Relaxed structures: Pm-3m AuZn(110) on Im-3m Nb(110)

6 cells of AuZn(110) on 11 of Nb(110), with [1-11] along [1-13]; the film is strained by +0.4% and +0.4% in the plane and −0.2% along its normal. The learned potential PET-MAD placed the film on the substrate, for up to three pairs of terminations. DFT then relaxed up to 6 Å on each side of the interface, with the rest of the substrate held and the rest of the film rigid, and the same atoms of each slab alone.

The interface (36 Au, 55 Nb and 36 Zn atoms), relaxed in r2SCAN+rVV10:
127
Lattice="0.951 5.3795 0 -15.2155 2.6897 0 0 0 35.84" pbc="T T F"
Nb -12.365 2.686 6.627
Nb -9.512 2.686 6.627
Nb -6.659 2.686 6.627
Nb -3.806 2.686 6.627
Nb -0.954 2.686 6.627
Nb -13.316 5.376 6.627
Nb -10.463 5.376 6.627
Nb -7.61 5.376 6.627
Nb -4.757 5.376 6.627
Nb -1.904 5.376 6.627
Nb 0.949 5.376 6.627
Nb -4.757 1.343 8.853
Nb -1.904 1.343 8.853
Nb -14.267 4.033 8.853
Nb -11.414 4.033 8.853
Nb -8.561 4.033 8.853
Nb -5.708 4.033 8.853
Nb -2.855 4.033 8.853
Nb -0.002 4.033 8.853
Nb -12.365 6.723 8.853
Nb -9.512 6.723 8.853
Nb -6.659 6.723 8.853
Nb 0 0 11.2
Nb -12.363 2.69 11.2
Nb -9.51 2.69 11.2
Nb -6.657 2.69 11.2
Nb -3.804 2.69 11.2
Nb -0.951 2.69 11.2
Nb -13.313 5.38 11.2
Nb -10.461 5.38 11.2
Nb -7.608 5.38 11.2
Nb -4.755 5.38 11.2
Nb -1.902 5.38 11.2
Nb -4.762 1.376 13.482
Nb -1.895 1.385 13.512
Nb -14.266 4.032 13.546
Nb -11.418 3.991 13.512
Nb -8.551 3.999 13.481
Nb -5.7 4.047 13.491
Nb -2.847 4.072 13.488
Nb 0.017 4.073 13.543
Nb -12.378 6.684 13.541
Nb -9.514 6.683 13.488
Nb -6.662 6.708 13.49
Nb -12.265 2.54 15.831
Nb -9.446 2.599 15.833
Nb -6.657 2.685 15.834
Nb -3.867 2.771 15.832
Nb -1.048 2.833 15.835
Nb -10.468 5.246 15.753
Nb -7.63 5.322 15.769
Nb -4.739 5.424 15.769
Nb -1.899 5.503 15.752
Nb -15.118 2.807 15.876
Nb -13.415 5.259 15.868
Zn -2.83 4.287 18.038
Zn -9.53 6.453 18.036
Zn -5.192 1.469 18.094
Au -2.578 1.62 18.148
Zn -8.115 3.892 18.105
Au -5.486 4.105 18.114
Au -0.127 4.519 18.115
Au -12.243 6.232 18.105
Au -6.873 6.636 18.104
Zn -13.255 3.404 18.247
Au -10.731 3.744 18.153
Zn -0.057 1.971 18.262
Zn -9.297 2.38 20.2
Zn -4.024 2.926 20.196
Au -8.973 5.088 20.299
Au -3.49 5.599 20.292
Zn -13.816 6.637 20.282
Zn -1.726 0.593 20.393
Au -6.658 2.646 20.381
Au -1.401 3.336 20.383
Zn -11.688 4.741 20.374
Zn -6.234 5.34 20.387
Au -10.976 7.376 20.371
Au -14.305 3.934 20.574
Zn -5.595 1.403 22.527
Au -2.94 1.917 22.507
Au -10.456 3.385 22.5
Zn -7.797 3.875 22.513
Au -5.107 4.096 22.512
Au -7.336 6.564 22.512
Zn -0.267 2.375 22.628
Zn -13.135 2.836 22.631
Zn -2.428 4.604 22.564
Au 0.287 5.024 22.579
Au -12.745 5.568 22.597
Zn -10.021 6.072 22.569
Zn -1.796 0.825 24.748
Zn -9.404 2.17 24.748
Au -6.71 2.618 24.748
Zn -4.015 3.066 24.748
Au -1.321 3.515 24.748
Au -14.318 3.963 24.748
Zn -11.623 4.411 24.748
Au -8.929 4.859 24.748
Zn -6.234 5.308 24.748
Au -3.54 5.756 24.748
Zn -13.842 6.653 24.748
Au -11.148 7.101 24.748
Au -2.906 1.945 26.921
Au -10.514 3.29 26.921
Au -5.125 4.187 26.921
Au 0.264 5.083 26.921
Au -12.733 5.532 26.921
Au -7.344 6.428 26.921
Zn -5.601 1.499 26.954
Zn -0.212 2.396 26.954
Zn -13.209 2.844 26.954
Zn -7.82 3.74 26.954
Zn -2.431 4.637 26.954
Zn -10.039 5.982 26.954
Au -6.711 2.617 29.126
Au -1.322 3.514 29.126
Au -14.319 3.962 29.126
Au -8.93 4.859 29.126
Au -3.541 5.755 29.126
Au -11.149 7.1 29.126
Zn -1.798 0.824 29.211
Zn -9.405 2.168 29.211
Zn -4.016 3.065 29.211
Zn -11.624 4.41 29.211
Zn -6.235 5.307 29.211
Zn -13.843 6.651 29.211

The strained slab of Pm-3m AuZn(110) alone (36 Au and 36 Zn atoms), relaxed in r2SCAN+rVV10:
72
Lattice="0.951 5.3795 0 -15.2155 2.6897 0 0 0 25.6" pbc="T T F"
Zn -5.617 1.478 7.246
Zn -0.228 2.374 7.246
Zn -13.224 2.822 7.246
Zn -7.835 3.719 7.246
Zn -2.447 4.616 7.246
Zn -10.054 5.96 7.246
Au -2.923 1.925 7.327
Au -10.531 3.27 7.327
Au -5.142 4.166 7.327
Au 0.247 5.063 7.327
Au -12.75 5.511 7.327
Au -7.361 6.408 7.327
Zn -1.813 0.807 9.495
Zn -9.421 2.152 9.495
Au -6.726 2.599 9.537
Zn -4.032 3.048 9.495
Au -1.337 3.495 9.537
Au -14.334 3.944 9.537
Zn -11.64 4.393 9.495
Au -8.945 4.84 9.537
Zn -6.251 5.29 9.495
Au -3.556 5.737 9.537
Zn -13.858 6.635 9.495
Au -11.164 7.082 9.537
Zn -5.616 1.479 11.716
Au -2.921 1.925 11.699
Zn -0.227 2.376 11.716
Zn -13.224 2.824 11.716
Au -10.529 3.27 11.699
Zn -7.835 3.72 11.716
Au -5.14 4.167 11.699
Zn -2.446 4.617 11.716
Au 0.248 5.063 11.699
Au -12.748 5.512 11.699
Zn -10.054 5.962 11.716
Au -7.359 6.408 11.699
Zn -1.812 0.804 13.891
Zn -9.42 2.149 13.891
Au -6.725 2.598 13.891
Zn -4.031 3.046 13.891
Au -1.336 3.494 13.891
Au -14.333 3.942 13.891
Zn -11.639 4.391 13.891
Au -8.944 4.839 13.891
Zn -6.25 5.287 13.891
Au -3.555 5.736 13.891
Zn -13.857 6.632 13.891
Au -11.163 7.08 13.891
Zn -5.617 1.478 16.098
Au -2.921 1.925 16.065
Zn -0.228 2.375 16.098
Zn -13.224 2.823 16.098
Au -10.529 3.269 16.065
Zn -7.835 3.72 16.098
Au -5.14 4.166 16.065
Zn -2.447 4.617 16.098
Au 0.248 5.063 16.065
Au -12.748 5.511 16.065
Zn -10.054 5.961 16.098
Au -7.359 6.407 16.065
Au -6.727 2.596 18.269
Au -1.338 3.493 18.269
Au -14.334 3.941 18.269
Au -8.945 4.838 18.269
Au -3.557 5.735 18.269
Au -11.164 7.079 18.269
Zn -1.813 0.803 18.354
Zn -9.421 2.148 18.354
Zn -4.032 3.045 18.354
Zn -11.64 4.389 18.354
Zn -6.251 5.286 18.354
Zn -13.859 6.631 18.354
